Relaxed structures from a DFT study of rutile TiO2 with 2 Sc for Ti and 1 O vacancy in 8 formula units; lowest arrangement found, (110) film clamped to the lattice of SnO2

They can include metastable forms, forms that only their symmetry keeps from distorting, and reference structures, such as a clean host or a free molecule. Many lattices were held, and may come from another functional. Learned potentials proposed many of the starting structures, and made any amorphous part.

A crystal, started in the rutile structure (Sc2Ti6O15), relaxed in PBEsol while clamped as a (110) film:
{"group": "Cm", "cell": {"a": 9.197, "b": 12.855, "c": 6.525, "beta": 134.41}, "sites": [["O", "2a", 0.0512, 0, 0.3049], ["O", "2a", 0.4061, 0.5, 0.6631], ["O", "2a", 0.4407, 0, 0.6962], ["O", "4b", 0.0711, 0.244, 0.3247], ["O", "4b", 0.2376, 0.1126, 0.8009], ["O", "4b", 0.2434, 0.3861, 0.2058], ["O", "4b", 0.2457, 0.1129, 0.1989], ["O", "4b", 0.2472, 0.3762, 0.7924], ["O", "4b", 0.4436, 0.2397, 0.7048], ["Sc", "4b", 0.2588, 0.2471, 0.0068], ["Ti", "2a", 0.1792, 0, 0.9186], ["Ti", "2a", 0.2344, 0.5, 0.0234], ["Ti", "4b", 0.2386, 0.1152, 0.4775], ["Ti", "4b", 0.2741, 0.3491, 0.5436]]}

A crystal, started in the rutile structure (Sc2Ti6O15), relaxed in r2SCAN+rVV10 while clamped as a (110) film:
{"group": "Cm", "cell": {"a": 9.209, "b": 12.811, "c": 6.508, "beta": 134.35}, "sites": [["O", "2a", 0.0514, 0, 0.3053], ["O", "2a", 0.41, 0.5, 0.6657], ["O", "2a", 0.441, 0, 0.6966], ["O", "4b", 0.0703, 0.2437, 0.3244], ["O", "4b", 0.2416, 0.1126, 0.8032], ["O", "4b", 0.2419, 0.3856, 0.2041], ["O", "4b", 0.2447, 0.3786, 0.7905], ["O", "4b", 0.2475, 0.1131, 0.2006], ["O", "4b", 0.4425, 0.242, 0.7024], ["Sc", "4b", 0.2583, 0.2478, 0.0092], ["Ti", "2a", 0.1828, 0, 0.9249], ["Ti", "2a", 0.2324, 0.5, 0.0151], ["Ti", "4b", 0.2383, 0.1156, 0.4811], ["Ti", "4b", 0.2718, 0.3507, 0.5394]]}

A crystal, started in the rutile structure (Sc2Ti6O15), relaxed in LDA while clamped as a (110) film:
{"group": "Cm", "cell": {"a": 9.119, "b": 12.775, "c": 6.489, "beta": 134.61}, "sites": [["O", "2a", 0.0502, 0, 0.3037], ["O", "2a", 0.4043, 0.5, 0.6613], ["O", "2a", 0.4407, 0, 0.6958], ["O", "4b", 0.0708, 0.2442, 0.3244], ["O", "4b", 0.2368, 0.1126, 0.7988], ["O", "4b", 0.2445, 0.3856, 0.2071], ["O", "4b", 0.2446, 0.1127, 0.197], ["O", "4b", 0.2475, 0.3768, 0.7932], ["O", "4b", 0.4434, 0.2389, 0.7047], ["Sc", "4b", 0.2585, 0.2471, 0.0072], ["Ti", "2a", 0.1796, 0, 0.9211], ["Ti", "2a", 0.2371, 0.5, 0.0238], ["Ti", "4b", 0.2395, 0.1155, 0.4804], ["Ti", "4b", 0.2743, 0.3496, 0.5429]]}
